Relaxed structures: Ba0.5Ca0.5HfO3/CaSnO3 on KSbO3(001)

Each layer is strained to the substrate's lattice, and an alloy is one ordered cell. In a superlattice, the layers' middles were held while the interfaces relaxed.

Bulk Ba0.5Ca0.5HfO3, strained in its (001) plane, started from a⁻a⁻c⁺ tilts (Ba0.5Ca0.5HfO3), relaxed in r2SCAN:
{"group": "Cmcm", "cell": {"a": 7.928, "b": 7.928, "c": 8.408}, "sites": [["Ba", "4c", 0, 0.014, 0.25], ["Ca", "4c", 0, 0.4855, 0.75], ["Hf", "8d", 0.25, 0.25, 0], ["O", "8e", 0.2025, 0, 0], ["O", "8f", 0, 0.3047, 0.0465], ["O", "8g", 0.2054, 0.2665, 0.75]]}

Bulk Ba0.5Ca0.5HfO3, strained in its (001) plane, started from a⁻a⁻c⁻ tilts (Ba0.5Ca0.5HfO3), relaxed in r2SCAN:
{"group": "P2/c", "cell": {"a": 5.606, "b": 5.606, "c": 8.428, "beta": 90.03}, "sites": [["Ba", "2e", 0, 0.4984, 0.25], ["Ca", "2f", 0.5, 0.0165, 0.75], ["Hf", "2a", 0, 0, 0], ["Hf", "2b", 0.5, 0.5, 0], ["O", "2e", 0, 0.0207, 0.75], ["O", "2f", 0.5, 0.4514, 0.75], ["O", "4g", 0.1979, 0.3024, 0.0099], ["O", "4g", 0.3134, 0.1872, 0.4798]]}

A superlattice of the two layers (5 Ba, 19 Ca, 11 Hf, 72 O and 13 Sn atoms), relaxed in r2SCAN:
120
Lattice="5.606 0 0 0 5.606 0 0 0 48.7601" pbc="T T T"
Hf 0.004 0.013 0.009
Sn 2.846 2.816 0.019
O 3.96 1.144 0.153
O 4.552 3.875 0.46
O 0.202 0.264 2.121
O 2.389 2.726 2.1
Ba 2.847 5.497 2.082
Ca 0.022 2.645 2.164
O 4.495 3.885 3.847
O 3.928 1.135 4.131
Hf 2.778 2.799 4.204
Hf 5.593 5.583 4.206
O 1.662 4.472 4.257
O 1.071 1.706 4.585
Ba 2.725 0.084 6.304
O 3.143 2.939 6.302
Ca 5.52 2.89 6.307
O 5.43 5.272 6.313
O 1.095 1.708 8.017
Hf 0 0 8.408
O 3.938 1.135 8.408
Hf 2.803 2.803 8.408
O 1.668 4.471 8.408
O 4.511 3.898 8.799
O 0.157 0.343 10.51
O 2.46 2.646 10.51
Ca 0.081 2.721 10.51
Ba 2.881 5.528 10.51
O 4.511 3.898 12.221
Hf 0 0 12.612
O 3.938 1.135 12.612
Hf 2.803 2.803 12.612
O 1.668 4.471 12.612
O 1.095 1.708 13.003
Ba 2.725 0.078 14.714
Ca 5.525 2.885 14.714
O 3.146 2.96 14.714
O 5.449 5.263 14.714
O 1.079 1.711 16.445
Hf 2.791 2.803 16.828
O 1.67 4.476 16.798
Hf 5.6 5.59 16.829
O 3.928 1.13 16.879
O 4.506 3.889 17.193
O 0.189 0.292 18.932
Ca 0.063 2.67 18.879
O 2.428 2.717 18.943
Ba 2.862 5.509 18.958
O 4.587 3.857 20.601
O 3.902 1.081 20.967
Hf 0.005 0.018 21.065
Hf 2.858 2.819 21.057
O 1.149 1.684 21.392
O 1.716 4.493 21.401
Ca 0.087 3.033 23.037
Ca 2.798 0.266 23.062
O 3.352 2.685 23.075
O 5.114 5.367 23.07
O 1.15 1.658 24.596
O 1.71 4.475 24.628
Sn 2.823 2.803 25.057
Sn 0.029 5.588 25.055
O 3.944 1.12 25.448
O 4.502 3.931 25.509
O 0.592 0.211 27.036
Ca 5.554 2.528 27.044
O 2.242 3.003 27.036
Ca 2.89 5.333 27.023
O 3.938 1.13 28.583
O 4.498 3.929 28.599
Sn 2.813 2.8 29.018
Sn 0.012 5.603 29.017
O 1.131 1.67 29.446
O 1.692 4.472 29.445
Ca 2.744 0.266 31.003
O 3.379 2.592 31.001
Ca 0.068 3.071 30.998
O 5.04 5.399 30.999
O 1.12 1.674 32.56
O 1.683 4.477 32.56
Sn 0 0 32.983
Sn 2.803 2.803 32.983
O 3.923 1.129 33.406
O 4.486 3.932 33.406
O 0.575 0.21 34.955
Ca 5.543 2.533 34.955
O 2.228 3.013 34.955
Ca 2.866 5.336 34.955
O 3.923 1.129 36.504
O 4.486 3.932 36.504
Sn 0 0 36.927
Sn 2.803 2.803 36.927
O 1.12 1.674 37.351
O 1.683 4.477 37.351
Ca 2.74 0.27 38.899
O 3.378 2.593 38.899
Ca 0.063 3.073 38.899
O 5.031 5.396 38.899
O 1.125 1.672 40.445
O 1.686 4.474 40.445
Sn 2.806 2.802 40.871
Sn 0.006 5.604 40.87
O 3.932 1.131 41.302
O 4.491 3.931 41.288
O 0.59 0.212 42.84
Ca 5.548 2.527 42.834
O 2.229 3.008 42.843
Ca 2.883 5.333 42.852
O 3.935 1.12 44.419
O 4.493 3.932 44.357
Sn 2.814 2.806 44.812
Sn 0.02 5.588 44.808
O 1.702 4.478 45.244
O 1.138 1.661 45.259
Ca 2.793 0.279 46.791
O 3.377 2.662 46.773
Ca 0.079 3.027 46.818
O 5.1 5.364 46.784
O 1.194 1.646 48.416
O 1.708 4.461 48.447
